Relaxed crystal structures

MnRhAl2 (P4/mmm), relaxed in r2SCAN:
{"group": "P4/mmm", "cell": {"a": 2.895, "c": 6.402}, "sites": [["Mn", "1a", 0, 0, 0], ["Rh", "1b", 0, 0, 0.5], ["Al", "2h", 0.5, 0.5, 0.2592]]}

MnNiAl (I4mm), relaxed in r2SCAN:
{"group": "I4mm", "cell": {"a": 2.798, "c": 9.93}, "sites": [["Mn", "2a", 0, 0, 0], ["Ni", "2a", 0, 0, 0.3376], ["Al", "2a", 0, 0, 0.688]]}

YMn2Al2 (I4/mmm), relaxed in r2SCAN:
{"group": "I4/mmm", "cell": {"a": 4.105, "c": 11.359}, "sites": [["Y", "2a", 0, 0, 0], ["Mn", "4d", 0, 0.5, 0.25], ["Al", "4e", 0, 0, 0.3883]]}

ThMn2Al2 (I4/mmm), relaxed in r2SCAN:
{"group": "I4/mmm", "cell": {"a": 4.28, "c": 10.863}, "sites": [["Th", "2a", 0, 0, 0], ["Mn", "4d", 0, 0.5, 0.25], ["Al", "4e", 0, 0, 0.3824]]}

PaMn2Al2 (I4/mmm), relaxed in r2SCAN:
{"group": "I4/mmm", "cell": {"a": 4.142, "c": 10.85}, "sites": [["Pa", "2a", 0, 0, 0], ["Mn", "4d", 0, 0.5, 0.25], ["Al", "4e", 0, 0, 0.3859]]}

ThMnFeAl2 (I-4m2), relaxed in r2SCAN:
{"group": "I-4m2", "cell": {"a": 4.237, "c": 10.682}, "sites": [["Th", "2a", 0, 0, 0], ["Mn", "2c", 0, 0.5, 0.25], ["Fe", "2d", 0, 0.5, 0.75], ["Al", "4e", 0, 0, 0.379]]}

ThMn3Al2 (P6/mmm), relaxed in r2SCAN:
{"group": "P6/mmm", "cell": {"a": 5.515, "c": 4.168}, "sites": [["Th", "1a", 0, 0, 0], ["Al", "2c", "1/3", "2/3", 0], ["Mn", "3g", 0.5, 0, 0.5]]}

MnPd2Al2 (I4mm), relaxed in r2SCAN:
{"group": "I4mm", "cell": {"a": 3.016, "c": 15.921}, "sites": [["Mn", "2a", 0, 0, 0], ["Pd", "2a", 0, 0, 0.2011], ["Pd", "2a", 0, 0, 0.3927], ["Al", "2a", 0, 0, 0.6052], ["Al", "2a", 0, 0, 0.8009]]}

MnPtAl2 (P4/mmm), relaxed in r2SCAN:
{"group": "P4/mmm", "cell": {"a": 2.84, "c": 6.929}, "sites": [["Mn", "1a", 0, 0, 0], ["Pt", "1b", 0, 0, 0.5], ["Al", "2h", 0.5, 0.5, 0.2469]]}
